Relaxed crystal structures

KHf4Os3Au2 (P4/mmm), relaxed in r2SCAN:
{"group": "P4/mmm", "cell": {"a": 3.242, "c": 18.397}, "sites": [["K", "1a", 0, 0, 0], ["Au", "2h", 0.5, 0.5, 0.1404], ["Hf", "2g", 0, 0, 0.233], ["Os", "2h", 0.5, 0.5, 0.3218], ["Hf", "2g", 0, 0, 0.4118], ["Os", "1d", 0.5, 0.5, 0.5]]}

NaHf4Os3Au2 (P4/mmm), relaxed in r2SCAN:
{"group": "P4/mmm", "cell": {"a": 3.228, "c": 17.635}, "sites": [["Na", "1a", 0, 0, 0], ["Au", "2h", 0.5, 0.5, 0.1224], ["Hf", "2g", 0, 0, 0.2208], ["Os", "2h", 0.5, 0.5, 0.3135], ["Hf", "2g", 0, 0, 0.4078], ["Os", "1d", 0.5, 0.5, 0.5]]}

KHf8Os6Au4 (P4/mmm), relaxed in r2SCAN:
{"group": "P4/mmm", "cell": {"a": 4.53, "c": 18.836}, "sites": [["K", "1a", 0, 0, 0], ["Au", "4i", 0, 0.5, 0.1425], ["Hf", "2g", 0, 0, 0.2369], ["Hf", "2h", 0.5, 0.5, 0.2365], ["Os", "4i", 0, 0.5, 0.3243], ["Hf", "2g", 0, 0, 0.4131], ["Hf", "2h", 0.5, 0.5, 0.4131], ["Os", "2e", 0, 0.5, 0.5]]}

NaHf4Tc3Au2 (P4/mmm), relaxed in r2SCAN:
{"group": "P4/mmm", "cell": {"a": 3.277, "c": 17.302}, "sites": [["Na", "1a", 0, 0, 0], ["Au", "2h", 0.5, 0.5, 0.1249], ["Hf", "2g", 0, 0, 0.2241], ["Tc", "2h", 0.5, 0.5, 0.3099], ["Hf", "2g", 0, 0, 0.4075], ["Tc", "1d", 0.5, 0.5, 0.5]]}

NaHf4Tc3Pd2 (P4/mmm), relaxed in r2SCAN:
{"group": "P4/mmm", "cell": {"a": 3.272, "c": 16.53}, "sites": [["Na", "1a", 0, 0, 0], ["Pd", "2h", 0.5, 0.5, 0.1143], ["Hf", "2g", 0, 0, 0.2095], ["Tc", "2h", 0.5, 0.5, 0.302], ["Hf", "2g", 0, 0, 0.4021], ["Tc", "1d", 0.5, 0.5, 0.5]]}

NaHf4Ru3Au2 (P4/mmm), relaxed in r2SCAN:
{"group": "P4/mmm", "cell": {"a": 3.223, "c": 17.56}, "sites": [["Na", "1a", 0, 0, 0], ["Au", "2h", 0.5, 0.5, 0.1234], ["Hf", "2g", 0, 0, 0.2215], ["Ru", "2h", 0.5, 0.5, 0.3143], ["Hf", "2g", 0, 0, 0.408], ["Ru", "1d", 0.5, 0.5, 0.5]]}

NaHf2RuAu2 (P4/mmm), relaxed in r2SCAN:
{"group": "P4/mmm", "cell": {"a": 3.226, "c": 11.051}, "sites": [["Na", "1a", 0, 0, 0], ["Au", "2h", 0.5, 0.5, 0.1962], ["Hf", "2g", 0, 0, 0.3511], ["Ru", "1d", 0.5, 0.5, 0.5]]}

NaHf4Rh3Au2 (P4/mmm), relaxed in r2SCAN:
{"group": "P4/mmm", "cell": {"a": 3.301, "c": 17.069}, "sites": [["Na", "1a", 0, 0, 0], ["Au", "2h", 0.5, 0.5, 0.1262], ["Hf", "2g", 0, 0, 0.2192], ["Rh", "2h", 0.5, 0.5, 0.3163], ["Hf", "2g", 0, 0, 0.407], ["Rh", "1d", 0.5, 0.5, 0.5]]}
